Relaxed point defects in Cd2Si2AsP3 (C2)

Each is one defect in a periodic cell, named by the atoms that it adds and removes. Nearby atoms may have rearranged, and its site needn't be the most stable one. Unless it was free, the lattice is the bulk crystal's, which may come from another functional.

P in place of one Cd atom (As6Cd11P19Si12, charge +1), loosely relaxed in r2SCAN:
48
Lattice="3.2867 -8.5943 5.0841 3.2867 8.5943 5.0841 -5.435 0 10.1797" pbc="T T T"
P 0.968 -1.549 3.441
P 1.119 4.248 3.565
P -0.583 -0.053 4.458
As 3.224 1.163 5.052
As 3.211 -4.638 5.159
Cd 1.37 -2.813 5.69
Cd 1.269 2.813 5.732
P -0.433 -4.422 6.633
P -0.707 1.394 6.576
Si 3.748 5.535 6.93
Si 3.777 -0.044 7.012
Si 3.801 -5.867 7.1
P 1.906 -1.174 7.579
P 1.896 4.45 7.597
P 1.985 -7.145 7.817
Si 0.052 -0.03 8.196
Si 0.138 5.715 8.161
Si 0.085 -5.896 8.333
P -1.588 -1.486 8.685
P 4.356 1.365 8.691
P -1.602 4.372 8.746
Cd 2.443 -2.858 9.433
Cd -3.549 -0.017 9.506
Cd 2.436 2.861 9.54
As 0.802 7.035 10.099
As 0.571 -4.565 10.205
As 0.533 1.15 10.178
Cd -1.357 -2.887 10.838
Cd 4.693 -0.037 10.833
Cd -1.319 2.884 10.83
P 2.734 -1.491 11.617
P -3.23 1.36 11.67
Si 1.016 -0.113 12.114
Si 1.207 5.671 12.133
Si 1.042 -5.684 12.223
P -0.726 4.599 12.631
P -0.847 -1.263 12.74
P -0.779 -6.872 12.785
Si -2.676 -5.822 13.341
Si -2.694 -0.1 13.296
Si -2.618 5.674 13.26
P 1.631 1.322 13.76
Cd -0.282 2.859 14.515
Cd -0.321 -2.859 14.684
As -2.153 6.843 15.23
Cd 2.071 0.076 15.962
P 0.035 4.157 16.738
P 0.09 -1.428 16.752

P in place of one Cd atom (As6Cd11P19Si12, charge +2, atomic moments summing to 0.5 μB), loosely relaxed in r2SCAN:
48
Lattice="3.2867 -8.5943 5.0841 3.2867 8.5943 5.0841 -5.435 0 10.1797" pbc="T T T"
P 0.963 -1.474 3.56
P 1.121 4.254 3.571
P -0.717 -0.054 4.41
As 3.284 1.181 5.082
As 3.22 -4.652 5.161
Cd 1.388 -2.853 5.748
Cd 1.369 2.866 5.713
P -0.579 1.384 6.545
Si 3.803 -0.06 7.019
Si 3.711 5.608 6.979
Si 3.82 -5.863 7.104
P 1.945 -1.199 7.593
P 1.894 4.477 7.621
P 1.972 -7.144 7.781
Si 0.1 5.698 8.145
Si 0.092 -0.083 8.195
Si 0.06 -5.897 8.309
P -1.585 -1.488 8.668
P 4.371 1.361 8.686
P -1.596 4.291 8.693
Cd 2.449 -2.871 9.458
Cd -3.53 -0.013 9.514
Cd 2.441 2.839 9.52
As 0.729 7.017 10.106
As 0.559 -4.576 10.176
As 0.525 1.148 10.157
Cd -1.352 -2.877 10.832
Cd 4.667 -0.053 10.809
Cd -1.317 2.885 10.832
P 2.709 -1.486 11.625
P -3.222 1.362 11.678
P 2.84 4.158 11.692
Si 1.031 -5.746 12.147
Si 0.989 -0.103 12.109
Si 1.203 5.657 12.135
P -0.729 4.6 12.63
P -0.862 -1.264 12.745
P -0.784 -6.906 12.765
Si -2.669 -5.817 13.341
Si -2.67 -0.047 13.333
Si -2.612 5.674 13.275
P 1.604 1.34 13.749
Cd -0.264 2.925 14.555
Cd -0.302 -2.895 14.658
As -2.145 6.866 15.239
Cd 2.001 0.077 15.941
P 0.089 -1.461 16.745
P 0.017 4.24 16.799

As in place of one Cd atom (As7Cd11P18Si12, charge +3), relaxed in r2SCAN:
48
Lattice="3.2867 -8.5943 5.0841 3.2867 8.5943 5.0841 -5.435 0 10.1797" pbc="T T T"
P 1.128 4.265 3.585
P 1.015 -1.439 3.66
As -0.855 -0.022 4.428
As 3.243 -4.652 5.153
Cd 1.455 2.898 5.706
Cd 1.41 -2.892 5.801
P -0.498 1.337 6.483
Si 3.819 -0.076 7.035
Si 3.694 5.665 7.022
Si 3.853 -5.833 7.099
P 1.972 -1.222 7.61
P 1.9 4.502 7.641
P 1.955 -7.044 7.701
Si 0.064 5.661 8.131
Si 0.116 -0.136 8.193
Si 0.033 -5.856 8.268
P -1.579 4.188 8.634
P -1.595 -1.493 8.652
P 4.387 1.355 8.687
Cd 2.463 -2.874 9.488
Cd -3.509 0.005 9.516
Cd 2.442 2.817 9.495
As 0.54 -4.562 10.14
As 0.52 1.143 10.134
As 0.571 6.928 10.157
Cd -1.36 -2.857 10.831
Cd 4.669 -0.051 10.808
Cd -1.321 2.871 10.837
P 2.716 -1.481 11.639
P -3.218 1.358 11.693
P 2.809 4.165 11.653
P -3.279 -4.292 11.772
Si 1.012 -5.796 12.053
Si 0.992 -0.095 12.097
Si 1.171 5.631 12.147
P -0.748 4.581 12.644
P -0.789 -6.934 12.737
P -0.849 -1.259 12.744
Si -2.658 -5.818 13.344
Si -2.607 5.681 13.305
Si -2.628 -0.01 13.363
P 1.601 1.363 13.725
Cd -0.267 -2.928 14.622
Cd -0.238 2.964 14.594
As -2.092 1.192 15.293
As -2.123 6.897 15.258
Cd 1.904 0.088 15.92
P 0.072 -1.499 16.747

As in place of one Cd atom (As7Cd11P18Si12, charge +2, atomic moments summing to 0.5 μB), relaxed in r2SCAN:
48
Lattice="3.2867 -8.5943 5.0841 3.2867 8.5943 5.0841 -5.435 0 10.1797" pbc="T T T"
P 1.072 -1.534 3.563
P 1.113 4.257 3.569
As -0.752 -0.019 4.463
As 3.244 -4.642 5.139
As 3.283 1.167 5.082
Cd 1.405 2.891 5.711
Cd 1.4 -2.878 5.773
P -0.538 1.416 6.601
Si 3.793 -0.066 7.024
Si 3.737 5.613 6.98
Si 3.819 -5.844 7.085
P 1.939 -1.205 7.604
P 1.912 4.495 7.629
P 1.94 -7.056 7.705
Si 0.093 -0.096 8.219
Si 0.09 5.678 8.152
Si 0.047 -5.858 8.278
P -1.599 -1.491 8.666
P 4.373 1.362 8.677
P -1.6 4.264 8.68
Cd 2.453 -2.867 9.474
Cd -3.529 -0.008 9.515
Cd 2.444 2.839 9.511
As 0.623 6.954 10.141
As 0.558 -4.572 10.166
As 0.534 1.148 10.165
Cd -1.347 -2.872 10.832
Cd 4.675 -0.045 10.804
Cd -1.325 2.875 10.836
P 2.731 -1.486 11.636
P -3.23 1.356 11.682
P 2.807 4.181 11.678
Si 1.018 -5.753 12.129
Si 1.017 -0.098 12.109
Si 1.158 5.65 12.137
P -0.828 -1.254 12.733
P -0.754 4.578 12.652
P -0.787 -6.92 12.752
Si -2.663 -5.818 13.331
Si -2.642 -0.057 13.324
Si -2.622 5.674 13.286
P 1.618 1.351 13.743
Cd -0.287 -2.891 14.641
Cd -0.269 2.906 14.56
As -2.14 6.872 15.244
Cd 1.954 0.075 15.934
P 0.067 -1.473 16.749
P 0.028 4.232 16.784

Cd in place of one P atom (As6Cd13P17Si12, charge -1), relaxed in r2SCAN:
48
Lattice="3.2867 -8.5943 5.0841 3.2867 8.5943 5.0841 -5.435 0 10.1797" pbc="T T T"
P 1.049 -1.548 3.641
Cd -0.85 0.016 4.4
As 3.158 -4.482 5.07
As 3.281 1.055 5.149
Cd 1.364 2.808 5.687
Cd 1.219 -2.894 5.776
P -0.566 1.335 6.595
Si 3.782 5.672 7.049
Si 3.59 -5.619 7.089
Si 3.783 -0.086 7.107
P 1.908 -1.247 7.61
P 1.92 4.508 7.564
P 1.823 -6.861 7.682
Si -0.06 -5.826 8.234
Si 0.054 -0.151 8.201
Si 0.088 5.635 8.198
P -1.634 -1.598 8.633
P -1.584 4.207 8.588
P 4.406 1.357 8.724
P 4.286 -4.23 8.751
Cd -3.259 0.225 9.388
Cd 2.453 2.849 9.447
Cd 2.401 -2.753 9.595
As 0.531 -4.552 10.126
As 0.646 1.029 10.156
As 0.543 6.844 10.162
Cd -1.387 2.619 10.548
Cd -1.358 -2.869 10.877
Cd 4.803 0.013 10.883
P 2.826 -1.437 11.723
P 2.634 4.16 11.653
Cd -3.38 1.31 11.85
Si 1.033 -5.795 12.041
Si 0.949 5.566 12.093
Si 1.048 -0.134 12.162
P -0.847 -6.89 12.598
P -0.943 4.398 12.6
P -0.672 -1.403 12.844
Si -2.664 -5.786 13.321
Si -2.653 5.673 13.381
Si -2.525 -0.296 13.461
P 1.542 1.366 13.772
Cd -0.384 2.875 14.59
Cd -0.176 -3.006 14.749
As -1.957 6.967 15.275
Cd 1.918 -0.036 15.887
P 0.042 -1.499 16.832
P -0.004 4.222 16.757

Cd in place of one P atom (As6Cd13P17Si12, charge -3), loosely relaxed in r2SCAN:
48
Lattice="3.2867 -8.5943 5.0841 3.2867 8.5943 5.0841 -5.435 0 10.1797" pbc="T T T"
P 1.087 -1.527 3.638
Cd -0.81 0.066 4.365
As 3.135 -4.478 5.05
As 3.316 1.027 5.13
Cd 1.428 2.822 5.653
Cd 1.216 -2.836 5.798
P -0.516 1.377 6.585
Si 3.596 -5.679 7.033
Si 3.828 -0.09 7.122
Si 3.807 5.666 7.054
P 1.944 -1.204 7.647
P 1.965 4.486 7.587
P 1.787 -6.834 7.665
Si 0.112 -0.07 8.239
Si 0.124 5.648 8.17
Si -0.074 -5.8 8.274
P -1.564 -1.5 8.622
P -1.537 4.226 8.598
P 4.248 -4.284 8.696
P 4.471 1.363 8.715
Cd -3.359 0.161 9.42
Cd 2.511 2.843 9.501
Cd 2.433 -2.759 9.592
As 0.597 6.877 10.132
As 0.535 -4.519 10.157
As 0.634 1.125 10.196
Cd -1.415 2.754 10.69
Cd -1.355 -2.792 10.853
Cd 4.951 0.03 10.863
P 2.892 -1.398 11.694
Cd -3.36 1.331 11.744
P 2.656 4.196 11.693
Si 1.075 -5.767 12.054
Si 1.012 5.662 12.117
Si 1.091 -0.111 12.151
P -0.8 -6.874 12.592
P -0.846 4.466 12.587
P -0.638 -1.369 12.848
Si -2.627 -5.767 13.288
Si -2.522 -0.231 13.366
Si -2.666 5.567 13.373
P 1.55 1.358 13.792
Cd -0.4 2.88 14.537
Cd -0.176 -3.023 14.752
As -1.964 6.853 15.23
Cd 1.941 -0.059 15.906
P 0.033 4.238 16.724
P 0.061 -1.529 16.857

Cd in place of one P atom (As6Cd13P17Si12, charge -2, atomic moments summing to 0.4 μB), loosely relaxed in r2SCAN:
48
Lattice="3.2867 -8.5943 5.0841 3.2867 8.5943 5.0841 -5.435 0 10.1797" pbc="T T T"
P 1.057 -1.556 3.653
Cd -0.841 0.03 4.381
As 3.144 -4.49 5.064
As 3.286 1.035 5.141
Cd 1.38 2.805 5.671
Cd 1.21 -2.891 5.793
P -0.557 1.345 6.59
Si 3.583 -5.663 7.064
Si 3.793 -0.094 7.112
Si 3.778 5.668 7.052
P 1.915 -1.237 7.624
P 1.928 4.49 7.574
P 1.791 -6.858 7.671
Si 0.074 -0.121 8.219
Si 0.093 5.635 8.188
Si -0.08 -5.824 8.253
P -1.612 -1.552 8.631
P -1.566 4.203 8.6
P 4.255 -4.266 8.724
P 4.425 1.356 8.72
Cd -3.303 0.208 9.412
Cd 2.468 2.845 9.474
Cd 2.404 -2.766 9.591
As 0.518 -4.545 10.142
As 0.555 6.856 10.149
As 0.634 1.069 10.172
Cd -1.413 2.664 10.628
Cd -1.373 -2.841 10.865
Cd 4.854 0.007 10.874
P 2.839 -1.429 11.711
P 2.624 4.171 11.678
Cd -3.379 1.311 11.809
Si 1.04 -5.788 12.051
Si 0.961 5.612 12.11
Si 1.051 -0.131 12.155
P -0.838 -6.893 12.593
P -0.909 4.425 12.593
P -0.672 -1.397 12.846
Si -2.657 -5.784 13.307
Si -2.541 -0.277 13.422
Si -2.671 5.615 13.384
P 1.531 1.353 13.781
Cd -0.405 2.871 14.562
Cd -0.18 -3.02 14.749
As -1.965 6.914 15.253
Cd 1.913 -0.055 15.897
P -0.005 4.222 16.742
P 0.038 -1.523 16.847

Cd in place of one As atom (As5Cd13P18Si12, charge +3), relaxed in r2SCAN:
48
Lattice="3.2867 -8.5943 5.0841 3.2867 8.5943 5.0841 -5.435 0 10.1797" pbc="T T T"
P 1.134 -1.546 3.548
P 1.157 4.27 3.706
Cd -0.81 -0.036 4.413
Cd 3.279 -4.659 5.077
As 3.28 1.139 5.081
Cd 1.193 -2.638 5.806
Cd 1.4 2.817 5.856
P -0.552 1.349 6.578
Si 3.759 -0.083 7.016
Si 3.722 5.641 6.995
Si 3.862 -5.882 7.347
P 1.929 -6.948 7.616
P 1.941 -1.199 7.7
P 1.904 4.512 7.659
Si 0.089 -5.812 8.249
Si 0.062 -0.065 8.234
Si 0.047 5.654 8.243
P -1.618 -1.496 8.645
P 4.378 1.364 8.636
P -1.664 4.205 8.681
Cd -3.532 -0.016 9.518
Cd 2.453 2.845 9.503
Cd 2.47 -2.87 9.568
As 0.568 -4.574 10.17
As 0.566 1.164 10.17
As 0.576 6.87 10.173
Cd -1.328 -2.87 10.774
Cd 4.674 -0.01 10.817
Cd -1.322 2.845 10.836
P 2.762 -1.491 11.692
P -3.251 1.363 11.699
P 2.811 4.2 11.655
Si 1.048 -5.808 12.09
Si 1.079 -0.063 12.103
Si 1.097 5.645 12.096
P -0.802 -1.195 12.639
P -0.788 -6.945 12.724
P -0.767 4.513 12.679
Si -2.727 -5.888 12.984
Si -2.621 -0.083 13.324
Si -2.581 5.65 13.339
P 1.687 1.349 13.762
Cd -0.045 -2.633 14.533
Cd -0.27 2.812 14.478
As -2.148 6.907 15.261
Cd 1.964 -0.032 15.924
P -0.013 4.264 16.625
P 0.014 -1.536 16.789

Cd in place of one As atom (As5Cd13P18Si12, charge -1), loosely relaxed in r2SCAN:
48
Lattice="3.2867 -8.5943 5.0841 3.2867 8.5943 5.0841 -5.435 0 10.1797" pbc="T T T"
P 1.008 -1.456 3.493
P 1.177 4.177 3.725
Cd -0.893 -0.016 4.505
Cd 3.274 -4.718 5.091
As 3.256 1.034 5.097
As 3.255 6.867 5.091
Cd 1.575 -2.681 5.633
Cd 1.441 2.794 5.854
P -0.387 -4.314 6.579
P -0.558 1.374 6.652
Si 3.709 5.618 7.01
Si 3.729 -0.14 7.081
Si 3.826 -5.858 7.186
P 1.929 -6.992 7.698
P 1.877 -1.256 7.69
P 1.867 4.502 7.687
Si 0.098 -5.82 8.213
Si -0.009 5.63 8.247
Si 0.044 -0.092 8.261
P 4.318 1.345 8.626
P -1.665 -1.505 8.673
Cd 2.487 -2.936 9.538
Cd -3.594 0.026 9.536
Cd 2.46 2.865 9.558
As 0.541 -4.609 10.183
As 0.539 1.163 10.181
As 0.54 6.831 10.185
Cd -1.396 -2.929 10.827
Cd 4.678 0.034 10.826
Cd -1.381 2.864 10.809
P 2.751 -1.503 11.686
P -3.234 1.338 11.737
Si 1.041 -0.093 12.099
Si 1.096 5.623 12.115
Si 0.987 -5.818 12.153
P -0.845 -6.984 12.677
P -0.785 -1.255 12.678
P -0.778 4.498 12.681
Si -2.746 -5.844 13.182
Si -2.639 -0.139 13.288
Si -2.623 5.619 13.346
P 1.645 1.374 13.71
P 1.478 -4.309 13.786
Cd -0.358 2.786 14.516
Cd -0.475 -2.68 14.73
Cd 1.988 -0.002 15.863
P -0.088 4.18 16.636
P 0.091 -1.449 16.869

Cd in place of one As atom (As5Cd13P18Si12, charge -3), loosely relaxed in r2SCAN:
48
Lattice="3.2867 -8.5943 5.0841 3.2867 8.5943 5.0841 -5.435 0 10.1797" pbc="T T T"
P 1.028 -1.421 3.466
P 1.092 4.177 3.736
Cd -0.92 -0.056 4.531
Cd 3.034 -4.719 5.108
As 3.245 1.032 5.082
As 3.248 6.876 5.061
Cd 1.38 -2.783 5.633
Cd 1.474 2.828 5.869
P -0.512 1.375 6.637
P -0.555 -4.28 6.751
Si 3.71 -0.199 7.026
Si 3.784 5.638 6.985
Si 3.749 -5.819 7.148
P 1.826 -1.27 7.63
P 1.891 -7.014 7.739
P 1.979 4.519 7.696
Si 0.061 5.595 8.214
Si 0.054 -5.829 8.269
Si 0.077 -0.041 8.294
P 4.393 1.289 8.531
P -1.669 -1.429 8.737
Cd 2.436 -2.889 9.522
Cd -3.615 0.088 9.567
Cd 2.908 3.081 9.605
As 0.547 -4.612 10.208
As 0.718 1.264 10.162
As 0.539 6.77 10.216
Cd 4.672 0.065 10.805
Cd -1.33 2.854 10.777
Cd -1.355 -2.885 10.855
P 2.764 -1.49 11.69
P -3.235 1.4 11.753
Si 1.038 -5.839 12.143
Si 1.049 -0.052 12.095
Si 0.986 5.633 12.246
P -0.799 -7.021 12.619
P -0.75 -1.228 12.717
P -0.895 4.513 12.699
Si -2.655 -5.849 13.181
Si -2.631 -0.12 13.266
Si -2.73 5.616 13.325
P 1.587 -4.333 13.736
P 1.622 1.354 13.769
Cd -0.375 2.81 14.519
Cd -0.524 -2.973 14.608
Cd 1.935 -0.108 15.879
P -0.017 4.189 16.628
P -0.011 -1.564 16.755

Cd in place of one As atom (As5Cd13P18Si12, charge +2, atomic moments summing to 0.5 μB), relaxed in r2SCAN:
48
Lattice="3.2867 -8.5943 5.0841 3.2867 8.5943 5.0841 -5.435 0 10.1797" pbc="T T T"
P 1.145 -1.56 3.549
P 1.187 4.259 3.777
Cd -0.803 -0.041 4.416
Cd 3.275 -4.734 5.08
As 3.282 1.111 5.081
Cd 1.198 -2.659 5.804
Cd 1.427 2.8 5.885
P -0.543 1.345 6.585
Si 3.761 -0.094 7.024
Si 3.736 5.646 6.98
Si 3.866 -5.799 7.319
P 1.957 -6.938 7.648
P 1.936 -1.211 7.701
P 1.918 4.526 7.669
Si 0.054 -0.076 8.237
Si 0.054 5.654 8.235
Si 0.098 -5.825 8.251
P -1.639 -1.489 8.649
P 4.381 1.381 8.613
P -1.657 4.199 8.675
Cd -3.541 0.036 9.519
Cd 2.456 2.838 9.498
Cd 2.486 -2.88 9.568
As 0.569 -4.576 10.169
As 0.564 1.154 10.169
As 0.572 6.87 10.171
Cd -1.346 -2.88 10.772
Cd 4.684 0.041 10.816
Cd -1.325 2.84 10.839
P 2.782 -1.483 11.687
P -3.253 1.383 11.721
P 2.8 4.192 11.662
Si 1.042 -5.821 12.088
Si 1.083 -0.075 12.098
Si 1.088 5.647 12.1
P -0.799 -1.207 12.636
P -0.812 -6.935 12.693
P -0.778 4.524 12.669
Si -2.729 -5.805 13.017
Si -2.624 -0.091 13.314
Si -2.592 5.652 13.354
P 1.682 1.343 13.753
Cd -0.056 -2.655 14.536
Cd -0.29 2.795 14.452
As -2.148 6.933 15.26
Cd 1.956 -0.035 15.924
P -0.043 4.252 16.558
P 0.005 -1.552 16.789

Cd in place of one As atom (As5Cd13P18Si12, charge -2, atomic moments summing to 0.4 μB), relaxed in r2SCAN:
48
Lattice="3.2867 -8.5943 5.0841 3.2867 8.5943 5.0841 -5.435 0 10.1797" pbc="T T T"
P 1.031 -1.463 3.515
P 1.134 4.182 3.728
Cd -0.897 -0.047 4.512
Cd 3.258 -4.697 5.098
As 3.259 1.036 5.094
As 3.259 6.867 5.093
Cd 1.527 -2.77 5.663
Cd 1.458 2.81 5.85
P -0.455 -4.311 6.619
P -0.539 1.375 6.635
Si 3.763 5.623 7.015
Si 3.723 -0.142 7.074
Si 3.783 -5.841 7.171
P 1.913 -7.004 7.723
P 1.856 -1.245 7.667
P 1.928 4.51 7.681
Si 0.08 -5.823 8.222
Si 0.036 5.613 8.207
Si 0.045 -0.075 8.263
P 4.338 1.35 8.606
P -1.67 -1.487 8.683
Cd 2.461 -2.909 9.525
Cd -3.599 0.049 9.547
Cd 2.511 2.881 9.57
As 0.541 -4.609 10.183
As 0.542 1.194 10.183
As 0.536 6.797 10.181
Cd -1.371 -2.902 10.839
Cd 4.687 0.053 10.818
Cd -1.427 2.884 10.797
P 2.759 -1.486 11.676
P -3.254 1.348 11.758
Si 1.008 -5.825 12.141
Si 1.04 -0.077 12.1
Si 1.05 5.612 12.151
P -0.828 -6.999 12.649
P -0.766 -1.248 12.706
P -0.837 4.507 12.686
Si -2.701 -5.834 13.199
Si -2.635 -0.141 13.292
Si -2.672 5.624 13.346
P 1.548 -4.313 13.741
P 1.632 1.375 13.726
Cd -0.367 2.805 14.517
Cd -0.435 -2.78 14.702
Cd 1.982 -0.038 15.858
P -0.041 4.182 16.634
P 0.058 -1.465 16.846

Cd in place of one Si atom (As6Cd13P18Si11, charge -2), loosely relaxed in r2SCAN:
48
Lattice="3.2867 -8.5943 5.0841 3.2867 8.5943 5.0841 -5.435 0 10.1797" pbc="T T T"
P 1.082 -1.435 3.538
P 1.177 4.393 3.764
Cd -0.882 0.019 4.42
As 3.213 1.08 5.059
Cd 1.358 -2.861 5.671
Cd 1.432 2.916 5.791
P -0.498 1.376 6.595
Si 3.778 -0.089 7.001
Si 3.784 5.703 7.016
Cd 3.783 -5.829 7.079
P 1.932 -1.242 7.599
P 1.687 -7.056 7.654
P 1.971 4.548 7.69
Si 0.114 -0.084 8.213
Si -0.034 -5.891 8.265
Si 0.08 5.633 8.252
P 4.417 1.374 8.596
P -1.586 -1.49 8.665
P -1.574 4.177 8.702
Cd 2.464 -2.846 9.52
Cd -3.433 0.064 9.532
Cd 2.57 2.883 9.546
As 0.571 -4.614 10.162
As 0.702 1.099 10.164
As 0.551 6.868 10.2
Cd -1.311 -2.895 10.825
Cd 4.617 -0.007 10.8
Cd -1.175 2.826 10.872
P 2.734 -1.54 11.711
P -2.993 1.284 11.666
P 2.737 4.226 11.736
Si 1.074 -5.815 12.121
Si 1.055 -0.121 12.146
Si 1.057 5.655 12.142
P -0.789 -6.927 12.7
P -0.728 -1.322 12.748
P -0.822 4.589 12.714
Si -2.65 -5.738 13.222
Si -2.564 -0.142 13.25
Si -2.638 5.749 13.409
P 1.495 1.372 13.78
Cd -0.445 2.866 14.543
Cd -0.246 -2.956 14.633
As -2.24 -4.527 15.105
As -2.078 7.005 15.293
Cd 1.933 0.007 15.915
P -0.017 4.244 16.649
P 0.039 -1.507 16.771

Cd in place of one Si atom (As6Cd13P18Si11, charge -1, atomic moments summing to 0.5 μB), loosely relaxed in r2SCAN:
48
Lattice="3.2867 -8.5943 5.0841 3.2867 8.5943 5.0841 -5.435 0 10.1797" pbc="T T T"
P 1.105 -1.455 3.543
P 1.167 4.427 3.768
Cd -0.862 0.015 4.417
As 3.171 -4.485 4.905
As 3.216 1.097 5.058
Cd 1.31 -2.845 5.719
Cd 1.41 2.908 5.792
P -0.508 1.368 6.597
Si 3.776 -0.083 6.998
Si 3.787 5.692 7.009
Cd 3.808 -5.805 7.103
P 1.71 -7.051 7.633
P 1.934 -1.238 7.607
P 1.963 4.549 7.682
Si 0.106 -0.091 8.215
Si -0.023 -5.895 8.267
Si 0.079 5.641 8.256
P 4.399 1.368 8.608
P -1.579 -1.514 8.659
P -1.58 4.183 8.699
Cd 2.448 -2.832 9.54
Cd -3.421 0.035 9.505
Cd 2.546 2.881 9.537
As 0.576 -4.614 10.161
As 0.682 1.101 10.165
As 0.561 6.876 10.199
Cd -1.307 -2.901 10.822
Cd 4.625 -0.019 10.794
Cd -1.184 2.829 10.863
P -3.018 1.26 11.642
P 2.737 -1.527 11.717
P 2.727 4.206 11.728
Si 1.07 -5.815 12.119
Si 1.056 -0.111 12.146
Si 1.049 5.642 12.133
P -0.786 -6.934 12.711
P -0.723 -1.32 12.737
P -0.828 4.574 12.718
Si -2.657 -5.768 13.222
Si -2.55 -0.137 13.262
Si -2.627 5.761 13.402
P 1.512 1.365 13.785
Cd -0.417 2.866 14.549
Cd -0.225 -2.936 14.63
As -2.071 7.005 15.291
Cd 1.939 0.005 15.92
P -0.003 4.242 16.664
P 0.038 -1.501 16.768

Si in place of one Cd atom (As6Cd11P18Si13, charge +2), relaxed in r2SCAN:
48
Lattice="3.2867 -8.5943 5.0841 3.2867 8.5943 5.0841 -5.435 0 10.1797" pbc="T T T"
P 1.125 4.243 3.588
P 0.939 -1.358 3.688
Si -0.855 -0.022 4.429
As 3.247 -4.647 5.156
Cd 1.435 2.869 5.722
Cd 1.405 -2.876 5.773
P -0.518 1.259 6.4
Si 3.826 -0.078 7.032
Si 3.813 -5.856 7.107
Si 3.698 5.687 7.057
P 1.98 -1.227 7.613
P 1.896 4.502 7.634
P 1.953 -7.095 7.788
Si 0.073 5.678 8.149
Si 0.113 -0.132 8.166
Si 0.036 -5.867 8.265
P -1.59 -1.497 8.649
P -1.581 4.196 8.62
P 4.399 1.356 8.686
Cd 2.467 -2.884 9.491
Cd -3.517 0.002 9.514
Cd 2.447 2.821 9.498
As 0.535 -4.568 10.142
As 0.517 1.14 10.12
As 0.665 6.985 10.114
Cd -1.355 -2.847 10.84
Cd 4.67 -0.031 10.832
Cd -1.322 2.881 10.829
P 2.708 -1.48 11.638
P -3.225 1.366 11.694
P 2.807 4.172 11.659
P -3.276 -4.284 11.777
Si 1.048 -5.82 12.038
Si 0.981 -0.089 12.096
Si 1.16 5.656 12.113
P -0.778 -6.935 12.724
P -0.743 4.576 12.651
P -0.861 -1.244 12.757
Si -2.646 -5.807 13.343
Si -2.61 5.668 13.304
Si -2.655 -0.01 13.373
P 1.594 1.362 13.733
Cd -0.267 -2.94 14.615
Cd -0.234 2.983 14.611
As -2.083 1.195 15.295
As -2.134 6.891 15.266
Cd 1.946 0.049 15.913
P 0.08 -1.506 16.745

P in place of one Si atom (As12Cd24P37Si23, charge +1), relaxed in r2SCAN:
96
Lattice="-12.0083 5.7295 0.0116 0.5692 8.5943 10.1739 -0.5692 8.5943 -10.1739" pbc="T T T"
P -1.884 10.247 -7.641
P -7.955 13.12 -7.643
Si -3.761 11.426 -7.035
Si -9.796 14.258 -6.996
P -5.435 9.973 -6.605
P -11.485 12.831 -6.591
Cd -7.379 11.462 -5.751
Cd -1.378 8.578 -5.719
As -3.29 6.881 -5.077
As -9.279 9.751 -5.092
As -3.285 12.616 -5.074
As -9.283 15.487 -5.069
Cd -5.191 8.59 -4.426
Cd -11.171 11.452 -4.422
Cd -5.188 14.33 -4.422
Cd -11.196 17.159 -4.397
P -7.11 7.09 -3.578
P -1.109 9.955 -3.563
P -7.098 12.828 -3.576
P -1.077 4.242 -3.539
Si -2.794 5.654 -3.128
Si -8.798 8.522 -3.148
Si -2.802 11.381 -3.128
Si -8.796 14.245 -3.126
P -4.645 4.513 -2.54
P -10.642 7.373 -2.537
P -4.648 10.231 -2.539
P -10.65 13.099 -2.535
P -4.644 15.961 -2.531
P -10.656 18.822 -2.541
Si -0.49 14.244 -1.951
Si -0.488 2.759 -1.942
Si -6.5 5.651 -1.948
Si -0.486 8.514 -1.935
Si -6.487 11.39 -1.943
Si -6.49 17.113 -1.942
P -2.185 7.093 -1.494
P -8.19 9.966 -1.52
P -2.189 12.831 -1.507
P -8.193 15.698 -1.506
Cd -4.122 2.858 -0.664
Cd -10.122 5.716 -0.668
Cd -4.111 8.588 -0.648
Cd -10.074 11.47 -0.646
Cd -4.102 14.323 -0.641
Cd -10.108 17.186 -0.648
As -0.005 4.027 0.024
As -6.024 6.887 -0.003
As 0.001 9.75 0.001
As -6.003 12.612 0.006
As -6.006 18.338 0.005
As -11.998 21.193 0.012
Cd -7.888 8.618 0.644
Cd -1.884 17.172 0.636
Cd -1.927 5.755 0.686
Cd -1.895 11.46 0.664
Cd -7.889 14.33 0.663
Cd -7.907 20.048 0.652
P -3.83 4.244 1.503
P -9.843 7.138 1.524
P -3.806 9.959 1.516
P -9.814 12.832 1.515
P -3.793 15.704 1.523
P -9.816 18.559 1.519
Si -5.529 5.671 1.949
Si -5.503 11.382 1.944
Si -5.502 17.118 1.947
P -11.516 8.52 1.96
Si -11.512 14.256 1.955
Si -11.518 19.968 1.959
P -7.349 10.227 2.548
P -1.347 7.383 2.556
P -1.355 13.098 2.56
P -7.348 15.969 2.55
Si -9.197 11.373 3.114
Si -9.199 17.113 3.14
Si -3.201 8.526 3.153
Si -3.205 14.246 3.15
P -4.9 7.101 3.579
P -10.922 9.933 3.566
P -4.912 12.831 3.576
P -10.899 15.697 3.582
Cd -0.841 5.736 4.437
Cd -6.804 8.597 4.446
Cd -0.802 11.456 4.45
Cd -6.841 14.306 4.43
As -2.711 9.757 5.097
As -8.755 12.583 5.08
Cd -4.615 11.462 5.747
Cd -10.621 14.325 5.745
P -0.522 7.103 6.603
P -6.529 9.967 6.608
Si -2.234 8.511 7.032
Si -8.239 11.372 7.031
P -1.629 9.961 8.664
P -7.63 12.826 8.656
